Relaxed crystal structures

ZrBr (R-3m), relaxed in PBE:
{"group": "R-3m", "cell": {"a": 3.536, "c": 31.393}, "sites": [["Zr", "6c", 0, 0, 0.2039], ["Br", "6c", 0, 0, 0.4025]]}

Zr2BBr2 (P-3m1), relaxed in PBE:
{"group": "P-3m1", "cell": {"a": 3.581, "c": 10.627}, "sites": [["B", "1a", 0, 0, 0], ["Zr", "2d", "1/3", "2/3", 0.1193], ["Br", "2d", "2/3", "1/3", 0.2981]]}

ZrCl (R-3m), relaxed in PBE:
{"group": "R-3m", "cell": {"a": 3.448, "c": 29.859}, "sites": [["Zr", "6c", 0, 0, 0.2064], ["Cl", "6c", 0, 0, 0.402]]}

Zr4Os3Cl2 (I4/mmm), relaxed in PBE:
{"group": "I4/mmm", "cell": {"a": 3.21, "c": 35.499}, "sites": [["Os", "2a", 0, 0, 0], ["Zr", "4e", 0, 0, 0.4526], ["Os", "4e", 0, 0, 0.0949], ["Zr", "4e", 0, 0, 0.3568], ["Cl", "4e", 0, 0, 0.1933]]}

Zr4Os3Cl2 (P-4m2), relaxed in PBE:
{"group": "P-4m2", "cell": {"a": 3.259, "c": 17.861}, "sites": [["Os", "1a", 0, 0, 0], ["Zr", "2f", 0.5, 0.5, 0.0926], ["Os", "2e", 0, 0, 0.1875], ["Zr", "2f", 0.5, 0.5, 0.2796], ["Cl", "2g", 0, 0.5, 0.3901]]}

Zr2Ta3Cl2 (P-4m2), relaxed in PBE:
{"group": "P-4m2", "cell": {"a": 3.328, "c": 14.837}, "sites": [["Ta", "1a", 0, 0, 0], ["Ta", "2f", 0.5, 0.5, 0.1069], ["Zr", "2e", 0, 0, 0.2376], ["Cl", "2g", 0, 0.5, 0.3686]]}

Zr4OsIr2Cl2 (P-4m2), relaxed in PBE:
{"group": "P-4m2", "cell": {"a": 3.284, "c": 17.773}, "sites": [["Os", "1a", 0, 0, 0], ["Zr", "2f", 0.5, 0.5, 0.0926], ["Ir", "2e", 0, 0, 0.1846], ["Zr", "2f", 0.5, 0.5, 0.279], ["Cl", "2g", 0, 0.5, 0.3887]]}

Sc2Zr3Os4Cl2 (P-4m2), relaxed in PBE:
{"group": "P-4m2", "cell": {"a": 3.27, "c": 20.925}, "sites": [["Zr", "1a", 0, 0, 0], ["Os", "2f", 0.5, 0.5, 0.0779], ["Zr", "2e", 0, 0, 0.1595], ["Os", "2f", 0.5, 0.5, 0.2341], ["Sc", "2e", 0, 0, 0.3163], ["Cl", "2g", 0, 0.5, 0.4054]]}

Zr9Os8Cl2 (P-4m2), relaxed in PBE:
{"group": "P-4m2", "cell": {"a": 3.271, "c": 34.261}, "sites": [["Zr", "1a", 0, 0, 0], ["Os", "2f", 0.5, 0.5, 0.048], ["Zr", "2e", 0, 0, 0.0961], ["Os", "2f", 0.5, 0.5, 0.1441], ["Zr", "2e", 0, 0, 0.1924], ["Os", "2f", 0.5, 0.5, 0.2403], ["Zr", "2e", 0, 0, 0.2886], ["Os", "2f", 0.5, 0.5, 0.3375], ["Zr", "2e", 0, 0, 0.3857], ["Cl", "2g", 0, 0.5, 0.4431]]}

Zr3B4Cl2 (P-3m1), relaxed in PBE:
{"group": "P-3m1", "cell": {"a": 3.237, "c": 14.748}, "sites": [["Zr", "1a", 0, 0, 0], ["B", "2d", "1/3", "2/3", 0.1188], ["B", "2d", "2/3", "1/3", 0.1184], ["Zr", "2c", 0, 0, 0.2332], ["Cl", "2d", "1/3", "2/3", 0.3574]]}

Zr5B4Cl (P-3m1), relaxed in PBE:
{"group": "P-3m1", "cell": {"a": 3.214, "c": 35.002}, "sites": [["Zr", "2d", "1/3", "2/3", 0.0376], ["Zr", "2d", "2/3", "1/3", 0.1107], ["Zr", "2c", 0, 0, 0.1888], ["B", "2d", "2/3", "1/3", 0.2379], ["B", "2d", "1/3", "2/3", 0.2377], ["Zr", "2c", 0, 0, 0.2885], ["B", "2d", "2/3", "1/3", 0.3384], ["B", "2d", "1/3", "2/3", 0.3384], ["Zr", "2c", 0, 0, 0.387], ["Cl", "2d", "2/3", "1/3", 0.4395]]}

Zr5B4Cl (P3m1), relaxed in PBE:
{"group": "P3m1", "cell": {"a": 3.215, "c": 34.942}, "sites": [["Zr", "1b", "1/3", "2/3", 0.0375], ["Zr", "1c", "2/3", "1/3", 0.1107], ["Zr", "1a", 0, 0, 0.1891], ["B", "1c", "2/3", "1/3", 0.2382], ["B", "1b", "1/3", "2/3", 0.238], ["Zr", "1a", 0, 0, 0.2889], ["B", "1c", "2/3", "1/3", 0.3389], ["B", "1b", "1/3", "2/3", 0.3388], ["Zr", "1a", 0, 0, 0.3875], ["Cl", "1c", "2/3", "1/3", 0.4401], ["Zr", "1c", "2/3", "1/3", 0.9627], ["Zr", "1b", "1/3", "2/3", 0.8891], ["Zr", "1c", "2/3", "1/3", 0.8115], ["B", "1b", "1/3", "2/3", 0.7623], ["B", "1a", 0, 0, 0.7626], ["Zr", "1c", "2/3", "1/3", 0.7116], ["B", "1b", "1/3", "2/3", 0.6616], ["B", "1a", 0, 0, 0.6617], ["Zr", "1c", "2/3", "1/3", 0.6131], ["Cl", "1b", "1/3", "2/3", 0.5605]]}
